Relaxed structures from a DFT study of H2S adsorbed on fluorinated wurtzite ZnO(10-10), with 11.9 F per nm²

They can include metastable forms and reference structures, such as a clean host or a free molecule. Learned potentials proposed many of the starting structures, and made any amorphous part.

A slab (F32H2O48SZn64), relaxed in r2SCAN+rVV10 with the first 72 atoms held:
147
Lattice="12.9027 0 0 0 10.3924 0 0 0 30" pbc="T T F"
F 0.228 5.084 5
F 6.679 5.086 5.002
F 0.231 10.291 5
F 6.679 10.28 5.001
F 3.348 4.795 5.56
F 9.8 4.792 5.567
F 3.35 9.99 5.565
F 9.803 9.985 5.575
Zn 5.143 0.086 6.165
Zn 11.598 0.092 6.163
Zn 5.142 5.278 6.165
Zn 11.596 5.282 6.166
Zn 1.609 5.006 6.352
Zn 8.059 5.004 6.354
Zn 1.609 10.204 6.354
Zn 8.057 10.197 6.355
O 4.894 1.881 6.752
O 11.345 1.885 6.753
O 4.891 7.072 6.755
O 11.343 7.074 6.755
F 1.657 1.815 6.924
F 8.106 1.809 6.923
F 1.655 7.01 6.924
F 8.105 7.008 6.924
Zn 6.365 2.623 7.646
Zn 12.816 2.628 7.646
O 0.067 4.546 7.565
O 6.515 4.541 7.564
Zn 6.362 7.818 7.645
Zn 12.815 7.821 7.645
O 0.065 9.74 7.562
O 6.511 9.736 7.564
Zn 3.394 2.386 7.68
Zn 9.843 2.387 7.68
Zn 3.392 7.582 7.68
Zn 9.842 7.583 7.68
F 2.96 4.326 7.984
F 9.396 4.321 7.989
F 2.952 9.521 7.987
F 9.393 9.515 7.994
Zn 0.012 5.168 9.414
Zn 6.463 5.165 9.413
Zn 0.011 10.362 9.412
Zn 6.462 10.361 9.413
O 0.015 1.943 9.505
O 6.466 1.941 9.506
O 0.015 7.141 9.506
O 6.466 7.138 9.506
O 3.229 1.921 9.574
O 9.68 1.92 9.573
O 3.228 7.118 9.574
O 9.68 7.115 9.574
Zn 3.212 5.186 9.766
Zn 9.664 5.185 9.766
Zn 3.213 10.382 9.767
Zn 9.664 10.382 9.767
Zn 1.595 2.583 10.441
Zn 4.875 2.57 10.447
Zn 8.046 2.583 10.441
Zn 11.327 2.569 10.447
Zn 1.595 7.781 10.441
Zn 4.876 7.765 10.447
Zn 8.047 7.78 10.441
Zn 11.326 7.766 10.447
O 1.552 4.545 10.519
O 4.884 4.542 10.481
O 8.002 4.544 10.52
O 11.336 4.541 10.481
O 1.551 9.742 10.519
O 4.884 9.737 10.481
O 8.002 9.741 10.52
O 11.336 9.738 10.481
O 4.878 1.932 12.343
O 8.025 1.938 12.298
O 1.556 1.955 12.313
O 11.341 1.961 12.334
Zn 4.894 5.191 12.347
O 11.371 7.146 12.311
O 1.581 7.178 12.327
O 8.068 7.153 12.296
Zn 4.885 10.348 12.345
Zn 11.333 10.383 12.341
Zn 1.546 5.213 12.373
Zn 8.011 5.195 12.383
Zn 11.336 5.175 12.355
O 4.892 7.168 12.364
Zn 1.56 10.38 12.376
Zn 8.002 10.37 12.376
Zn 3.216 2.653 13.021
Zn 9.668 2.608 13.067
Zn 9.707 7.786 13.079
O 9.67 4.548 13.235
O 3.218 4.583 13.211
Zn 3.225 7.745 13.167
O 9.668 9.734 13.21
O -0.001 4.559 13.343
O 6.442 4.558 13.317
O 3.227 9.712 13.257
O 6.432 9.679 13.334
O 12.892 9.761 13.332
Zn 0.008 2.589 13.411
Zn 6.48 2.612 13.359
Zn 6.513 7.697 13.425
Zn 0.009 7.785 13.399
F 9.602 1.788 14.868
F 2.922 1.917 14.852
F 9.963 7.011 14.876
F 2.988 6.918 14.997
Zn 6.386 0.041 15.107
Zn 3.386 4.937 15.142
Zn 9.787 5.021 15.131
O 6.873 6.953 15.145
Zn 9.819 10.197 15.095
Zn 3.316 10.332 15.063
Zn 12.714 0.065 15.178
O 6.665 1.948 15.156
Zn 12.778 5.256 15.199
O 0.067 7.174 15.239
O 12.892 1.98 15.264
Zn 6.308 5.157 15.26
F 1.628 4.441 15.925
F 8.074 9.694 15.897
F 1.608 9.767 15.864
O 4.864 4.184 15.956
F 8.115 4.38 15.97
O 11.294 4.526 16.087
O 11.278 9.675 16.08
O 4.798 0.097 16.188
Zn 5.008 2.313 16.441
Zn 8.012 2.394 16.483
Zn 1.48 2.456 16.492
Zn 7.855 7.718 16.548
Zn 1.481 7.767 16.473
Zn 11.407 7.827 16.546
Zn 11.474 2.715 16.631
F 9.704 2.233 17.342
F 9.571 7.511 17.321
F 3.159 2.159 17.376
F 3.139 8.129 17.404
F 6.39 8.288 17.73
Zn 4.721 9.227 17.656
F 6.514 2.152 17.779
F 0.086 2.506 17.842
F 0.036 7.694 17.777
H 3.696 1.039 18.936
H 5.632 0.988 19.064
S 4.603 0.234 19.549
